Relaxed surfaces of BaNiAs (Pnma)

Miller indices refer to the conventional cell with roughly a = 6.0 Å, b = 4.1 Å, c = 11.9 Å. A slab's termination, or an adsorbate's site, needn't be the most stable one. Unless it was free, the lattice is the bulk crystal's, which may come from another functional.

A (001) slab (4 As, 4 Ba and 4 Ni atoms), relaxed in RPBE:
12
Lattice="4.1814 0 0 0 6.1603 0 0 0 25.3815" pbc="T T F"
Ba 3.136 3.831 8.008
As 1.045 1.063 8.275
Ni 3.136 0.588 9.262
Ni 1.045 5.549 10.055
As 3.136 5.15 11.098
Ba 1.045 2.3 11.473
Ba 1.045 5.381 13.909
As 3.136 2.07 14.283
Ni 1.045 2.469 15.327
Ni 3.136 3.668 16.119
As 1.045 4.144 17.106
Ba 3.136 0.751 17.373

A (001) slab with H added as an adsorbate (8 As, 8 Ba, 1 H and 8 Ni atoms), relaxed in RPBE with the first 14 atoms held:
25
Lattice="4.1814 6.1603 0 -4.1814 6.1603 0 0 0 25.3815" pbc="T T F"
Ba -1.045 3.831 6.758
Ba -1.045 9.991 6.758
As -3.136 7.224 7.025
As 1.045 7.224 7.025
Ni -1.045 6.748 8.012
Ni 3.136 6.748 8.012
Ni -3.136 5.549 8.805
Ni 1.045 5.549 8.805
As -1.045 5.15 9.848
As 3.136 5.15 9.848
Ba 1.045 2.3 10.223
Ba 1.045 8.461 10.223
Ba -3.136 5.381 12.659
Ba 1.045 5.381 12.659
As -1.028 2.094 13.019
As -1.062 8.255 13.019
Ni 1.045 8.564 13.971
Ni 1.045 2.448 14.051
Ni -1.045 3.669 14.824
Ni -1.046 9.829 14.824
As 1.045 4.118 15.799
As 1.045 10.052 15.809
Ba -1.115 6.939 16.359
Ba 3.206 6.939 16.359
H -3.136 6.839 17.743

A (001) slab with H added as an adsorbate (8 As, 8 Ba, 1 H and 8 Ni atoms), relaxed in RPBE with the first 14 atoms held:
25
Lattice="4.1814 6.1603 0 -4.1814 6.1603 0 0 0 25.3815" pbc="T T F"
Ba -1.045 3.831 6.758
Ba -1.045 9.991 6.758
As -3.136 7.224 7.025
As 1.045 7.224 7.025
Ni -1.045 6.748 8.012
Ni 3.136 6.748 8.012
Ni -3.136 5.549 8.805
Ni 1.045 5.549 8.805
As -1.045 5.15 9.848
As 3.136 5.15 9.848
Ba 1.045 2.3 10.223
Ba 1.045 8.461 10.223
Ba -3.136 5.381 12.659
Ba 1.045 5.381 12.659
As -1.048 2.037 13.066
As -1.043 8.197 13.066
Ni 1.045 2.492 14.093
Ni 1.045 8.661 14.094
Ni -1.045 3.64 14.934
Ni -1.046 9.8 14.934
As 1.045 4.198 15.906
As 1.045 10.369 15.871
Ba -1.077 6.938 16.154
Ba 3.168 6.938 16.154
H 1.045 3.532 17.34

A (001) slab with H added as an adsorbate (8 As, 8 Ba, 1 H and 8 Ni atoms), relaxed in RPBE with the first 14 atoms held:
25
Lattice="4.1814 6.1603 0 -4.1814 6.1603 0 0 0 25.3815" pbc="T T F"
Ba -1.045 3.831 6.758
Ba -1.045 9.991 6.758
As -3.136 7.224 7.025
As 1.045 7.224 7.025
Ni -1.045 6.748 8.012
Ni 3.136 6.748 8.012
Ni -3.136 5.549 8.805
Ni 1.045 5.549 8.805
As -1.045 5.15 9.848
As 3.136 5.15 9.848
Ba 1.045 2.3 10.223
Ba 1.045 8.461 10.223
Ba -3.136 5.381 12.659
Ba 1.045 5.381 12.659
As -1.039 2.219 12.979
As -1.052 8.379 12.979
Ni 1.045 8.604 13.992
Ni 1.045 2.286 14.199
H -3.136 6.936 14.806
Ni -1.048 3.678 14.866
Ni -1.042 9.838 14.866
As 1.045 4.179 15.811
As 1.045 10.053 15.889
Ba -1.019 6.915 16.137
Ba 3.11 6.915 16.137
